Relaxed structures: CoOsF6

Films of CoOsF6 with (11-20) faces were cut to different thicknesses. Each has the bulk's composition, and bare surfaces. The in-plane lattice was held at the bulk's, and all atoms relaxed.

CoOsF6 (R-3), spin-polarized, relaxed in PBEsol:
{"group": "R-3", "cell": {"a": 5.185, "c": 13.658}, "sites": [["Co", "3a", 0, 0, 0], ["F", "18f", 0.0051, 0.3901, 0.2486], ["Os", "3b", 0, 0, 0.5]]}

CoOsF6 (R-3), spin-polarized, relaxed in r2SCAN+rVV10:
{"group": "R-3", "cell": {"a": 4.939, "c": 13.768}, "sites": [["Co", "3a", 0, 0, 0], ["F", "18f", 0.0078, 0.6563, 0.2492], ["Os", "3b", 0, 0, 0.5]]}

The (11-20) surface of CoOsF6 (R-3), 5.2 Å film, spin-polarized, relaxed in r2SCAN:
16
Lattice="7.4109 -0.1253 0 -0.4581 5.4125 0 0 0 17.6418" pbc="T T F"
F 4.7 3.127 6.25
F 6.743 1.009 6.754
F 1.429 2.814 6.867
Co 3.49 2.612 7.488
Os 7.071 2.6 7.631
F 3.049 0.898 8.193
F 0.057 4.397 8.534
F 5.421 2.568 8.584
F 5.466 -0.05 9.058
F 2.962 3.659 9.108
F 0.427 1.746 9.448
Os 3.358 5.331 10.01
Co 7.398 -0.094 10.154
F 1.589 5.242 10.775
F 4.144 1.509 10.888
F 5.73 4.804 11.392

The (11-20) surface of CoOsF6 (R-3), 5.2 Å film, spin-polarized, relaxed in PBEsol:
16
Lattice="7.5215 0 0 -0.373 5.436 0 0 0 17.6418" pbc="T T F"
F 4.318 3.328 6.037
F 6.926 1.164 6.634
F 1.526 2.811 6.931
Co 3.508 2.709 7.464
Os 7.245 2.706 7.602
F 3.156 1.02 8.199
F 5.466 2.686 8.303
F 0.074 4.35 8.583
F 3.127 3.804 9.059
F 5.63 0.032 9.338
F 0.418 1.698 9.443
Os 3.851 0.012 10.04
Co 0.066 0.009 10.178
F 1.676 5.343 10.711
F 4.169 1.554 11.008
F 6.405 4.826 11.605

The (11-20) surface of CoOsF6 (R-3), 5.2 Å film, spin-polarized, relaxed in r2SCAN+rVV10:
16
Lattice="7.3179 -0.2008 0 -0.508 5.3792 0 0 0 17.6418" pbc="T T F"
F 4.765 3.057 6.333
F 6.649 0.911 6.787
F 1.41 2.804 6.858
Co 3.469 2.56 7.52
Os 6.962 2.521 7.634
F 2.995 0.836 8.163
F 0.038 4.405 8.511
F 5.344 2.493 8.657
F 5.379 -0.105 8.984
F 2.859 3.563 9.13
F 0.41 1.753 9.479
Os 3.253 5.247 10.008
Co 7.253 -0.171 10.122
F 1.487 5.165 10.783
F 4.073 1.478 10.855
F 5.45 4.711 11.308

The (11-20) surface of CoOsF6 (R-3), 7.8 Å film, spin-polarized, relaxed in r2SCAN:
24
Lattice="7.4109 -0.1253 0 -0.4581 5.4125 0 0 0 20.2342" pbc="T T F"
F 4.403 3.006 6.233
F 6.555 0.955 6.739
F 1.323 2.685 6.846
Co 3.294 2.597 7.59
Os 6.94 2.558 7.572
F 3.111 0.808 8.444
F -0.037 4.39 8.37
F 5.307 2.545 8.541
F 2.852 3.651 9.193
F 0.41 1.674 9.268
F 5.029 5.287 9.427
Os 3.705 -0.063 10.117
Co 0 0 10.117
F 1.924 0 10.807
F 4.101 1.636 11.041
F 6.543 3.613 10.966
F 1.646 2.742 11.693
F 3.842 4.48 11.791
F 6.99 0.897 11.864
Co 3.659 2.69 12.644
Os 0.013 2.729 12.662
F 5.63 2.602 13.389
F 0.398 4.333 13.496
F 2.55 2.281 14.001

The (11-20) surface of CoOsF6 (R-3), 7.8 Å film, spin-polarized, relaxed in PBEsol:
24
Lattice="7.5215 0 0 -0.373 5.436 0 0 0 20.2342" pbc="T T F"
F 4.187 3.062 5.959
F 6.87 1.136 6.656
F 1.56 2.685 6.944
Co 3.508 2.692 7.528
Os 7.252 2.709 7.555
F 5.46 2.782 8.242
F 0.107 4.405 8.403
F 3.251 1.024 8.516
F 3.1 3.826 9.064
F 0.436 1.669 9.316
F 5.599 0.095 9.523
Co 0 0 10.117
Os 3.761 0 10.117
F 1.55 5.341 10.711
F 6.712 3.767 10.919
F 4.048 1.61 11.171
F 3.897 4.412 11.719
F 7.042 1.031 11.831
F 1.688 2.654 11.992
Os -0.103 2.727 12.679
Co 3.64 2.744 12.706
F 5.589 2.751 13.29
F 0.278 4.3 13.578
F 2.962 2.374 14.275

The (11-20) surface of CoOsF6 (R-3), 7.8 Å film, spin-polarized, relaxed in r2SCAN+rVV10:
24
Lattice="7.3179 -0.2008 0 -0.508 5.3792 0 0 0 20.2342" pbc="T T F"
F 4.447 2.949 6.324
F 6.427 0.843 6.799
F 1.282 2.662 6.847
Co 3.246 2.537 7.621
Os 6.81 2.468 7.594
F 3.038 0.737 8.437
F -0.06 4.381 8.368
F 5.21 2.441 8.628
F 2.749 3.574 9.212
F 0.412 1.677 9.287
F 4.909 5.175 9.385
Os 3.659 -0.1 10.117
Co 0 0 10.117
F 1.901 0.004 10.849
F 6.398 3.501 10.947
F 4.061 1.604 11.022
F 1.6 2.737 11.606
F 3.772 4.441 11.797
F 6.87 0.797 11.866
Co 3.564 2.641 12.613
Os 0 2.711 12.64
F 5.528 2.517 13.388
F 0.383 4.336 13.435
F 2.363 2.229 13.911

The (11-20) surface of CoOsF6 (R-3), 10.4 Å film, spin-polarized, relaxed in r2SCAN:
32
Lattice="7.4109 -0.1253 0 -0.4581 5.4125 0 0 0 22.8267" pbc="T T F"
F 4.522 3.024 6.246
F 6.665 0.946 6.751
F 1.41 2.7 6.879
Os 7.029 2.541 7.612
Co 3.399 2.569 7.575
F 3.114 0.814 8.435
F 0.021 4.358 8.46
F 5.381 2.509 8.562
F 2.934 3.632 9.19
F 0.464 1.662 9.313
F 5.062 5.273 9.418
Os 3.249 5.326 10.102
Co 6.949 5.274 10.173
F 1.454 5.334 10.829
F 3.998 1.617 10.977
F 6.56 3.551 11.112
F 3.869 4.38 11.715
F 6.889 0.901 11.849
F 1.564 2.722 11.998
Os -0.231 2.73 12.725
Co 3.48 2.657 12.653
F 5.367 2.658 13.409
F 3.013 0.981 13.514
F 0.085 4.424 13.637
F 5.506 0.009 14.265
F 0.362 1.83 14.392
F 2.997 3.698 14.367
Os 3.858 -0.022 15.215
Co 0.077 0.075 15.252
F 1.609 5.356 15.948
F 4.222 1.573 16.075
F 5.908 4.906 16.581

The (11-20) surface of CoOsF6 (R-3), 10.4 Å film, spin-polarized, relaxed in PBEsol:
32
Lattice="7.5215 0 0 -0.373 5.436 0 0 0 22.8267" pbc="T T F"
F 4.244 2.993 5.977
F 6.885 1.148 6.649
F 1.55 2.724 6.938
Co 3.492 2.692 7.527
Os 7.246 2.708 7.578
F 5.465 2.75 8.287
F 3.29 0.958 8.449
F 0.088 4.371 8.5
F 3.091 3.771 9.087
F 0.43 1.691 9.327
F 5.644 0.009 9.544
Os 3.409 5.422 10.081
Co 0.015 0.012 10.166
F 1.565 5.374 10.661
F 4.07 1.665 11.009
F 6.821 3.749 11.166
F 3.902 4.405 11.66
F 7.026 1.053 11.818
F 1.636 2.78 12.166
Co 3.559 2.706 12.661
Os 7.314 2.732 12.746
F 5.452 2.709 13.283
F 3.144 1.027 13.5
F 0.11 4.383 13.74
F 3.113 3.783 14.327
F 0.284 1.76 14.378
F 5.258 5.404 14.54
Os 3.85 0.01 15.249
Co 0.082 0.026 15.3
F 1.651 5.43 15.888
F 4.211 1.57 16.177
F 6.479 5.161 16.85

The (11-20) surface of CoOsF6 (R-3), 10.4 Å film, spin-polarized, relaxed in r2SCAN+rVV10:
32
Lattice="7.3179 -0.2008 0 -0.508 5.3792 0 0 0 22.8267" pbc="T T F"
F 4.585 2.995 6.336
F 6.561 0.855 6.826
F 1.407 2.682 6.898
Co 3.393 2.537 7.617
Os 6.936 2.469 7.647
F 3.055 0.802 8.47
F 0.039 4.374 8.452
F 5.312 2.452 8.652
F 2.834 3.587 9.228
F 0.475 1.698 9.369
F 4.974 5.202 9.376
Os 3.164 5.264 10.123
Co -0.492 5.375 10.167
F 1.369 5.278 10.902
F 3.984 1.574 10.961
F 6.426 3.469 11.11
F 3.789 4.299 11.717
F 6.739 0.815 11.866
F 1.528 2.69 11.925
Os 7.051 2.503 12.704
Co 3.389 2.594 12.66
F 2.93 0.891 13.458
F 5.241 2.566 13.451
F 0.063 4.382 13.599
F 5.411 -0.064 14.175
F 0.35 1.787 14.357
F 2.857 3.595 14.375
Os 3.787 -0.081 15.18
Co 0.012 0.052 15.21
F 1.49 5.286 15.929
F 4.161 1.533 16.001
F 5.63 4.772 16.491

The (11-20) surface of CoOsF6 (R-3), 13.0 Å film, spin-polarized, relaxed in r2SCAN:
40
Lattice="7.4109 -0.1253 0 -0.4581 5.4125 0 0 0 25.4192" pbc="T T F"
F 4.519 2.982 6.266
F 6.654 0.922 6.783
F 1.4 2.676 6.897
Os 7.018 2.527 7.625
Co 3.393 2.553 7.603
F 3.1 0.808 8.476
F 0.014 4.35 8.455
F 5.375 2.505 8.586
F 2.931 3.63 9.206
F 0.449 1.66 9.344
F 5.058 5.274 9.439
Os 3.25 5.314 10.137
Co 6.954 5.262 10.17
F 1.455 5.322 10.862
F 4.003 1.589 11.048
F 6.594 3.562 11.106
F 3.886 4.368 11.74
F 6.847 0.892 11.871
F 1.605 2.675 11.997
Co 3.476 2.644 12.71
Os -0.229 2.706 12.71
F 5.348 2.613 13.422
F 0.106 4.395 13.548
F 3.067 0.919 13.68
F 0.359 1.725 14.313
F 2.95 3.698 14.371
F 5.498 -0.035 14.557
Co -0.001 0.025 15.249
Os 3.703 -0.027 15.282
F 1.895 0.013 15.98
F 6.504 3.627 16.075
F 4.021 1.657 16.213
F 1.578 2.782 16.833
F 3.853 4.479 16.943
F 6.939 0.937 16.964
Co 3.56 2.734 17.816
Os -0.065 2.76 17.794
F 5.553 2.611 18.522
F 0.299 4.365 18.637
F 2.434 2.305 19.153

The (11-20) surface of CoOsF6 (R-3), 13.0 Å film, spin-polarized, relaxed in PBEsol:
40
Lattice="7.5215 0 0 -0.373 5.436 0 0 0 25.4192" pbc="T T F"
F 4.249 2.986 5.973
F 6.892 1.14 6.659
F 1.555 2.726 6.937
Co 3.499 2.696 7.526
Os 7.25 2.708 7.575
F 5.468 2.749 8.287
F 3.274 0.986 8.484
F 0.088 4.379 8.486
F 3.096 3.794 9.075
F 0.434 1.698 9.332
F 5.631 0.026 9.552
Co 0.007 0.014 10.147
Os 3.399 5.426 10.1
F 1.554 5.36 10.678
F 4.047 1.632 11.098
F 6.842 3.749 11.144
F 3.89 4.406 11.678
F 6.983 1.042 11.803
F 1.666 2.692 12.138
Os -0.186 2.718 12.71
Co 3.574 2.718 12.71
F 5.483 2.744 13.281
F 0.166 4.394 13.616
F 3.258 1.03 13.741
F 0.307 1.687 14.275
F 3.102 3.804 14.321
F 5.595 0.076 14.741
Os 3.75 0.01 15.319
Co 7.141 5.422 15.272
F 1.518 5.41 15.868
F 6.715 3.738 16.088
F 4.053 1.642 16.344
F 7.061 1.057 16.934
F 3.875 4.45 16.936
F 1.68 2.687 17.132
Os -0.102 2.728 17.844
Co 3.65 2.74 17.893
F 5.593 2.71 18.482
F 0.257 4.296 18.761
F 2.9 2.45 19.446

The (11-20) surface of CoOsF6 (R-3), 13.0 Å film, spin-polarized, relaxed in r2SCAN+rVV10:
40
Lattice="7.3179 -0.2008 0 -0.508 5.3792 0 0 0 25.4192" pbc="T T F"
F 4.549 2.942 6.411
F 6.514 0.826 6.891
F 1.354 2.66 6.949
Os 6.883 2.449 7.698
Co 3.337 2.506 7.689
F 3.021 0.744 8.513
F -0.009 4.355 8.499
F 5.273 2.419 8.725
F 2.807 3.547 9.29
F 0.446 1.678 9.419
F 4.932 5.169 9.434
Os 3.147 5.247 10.181
Co 6.803 5.164 10.212
F 1.372 5.283 10.95
F 3.973 1.568 11.052
F 6.434 3.45 11.115
F 3.815 4.329 11.782
F 6.698 0.787 11.908
F 1.56 2.63 11.953
Co 3.405 2.589 12.71
Os -0.254 2.69 12.71
F 5.25 2.548 13.467
F 0.112 4.391 13.511
F 2.995 0.85 13.637
F 0.376 1.728 14.304
F 2.837 3.611 14.367
F 5.438 -0.104 14.469
Os 3.663 -0.069 15.239
Co 0.007 0.015 15.207
F 1.878 0.009 15.986
F 6.364 3.501 16
F 4.003 1.632 16.129
F 1.537 2.759 16.694
F 6.818 0.823 16.921
F 3.789 4.434 16.906
Os -0.073 2.73 17.721
Co 3.473 2.673 17.73
F 5.456 2.519 18.47
F 0.296 4.352 18.529
F 2.261 2.237 19.008
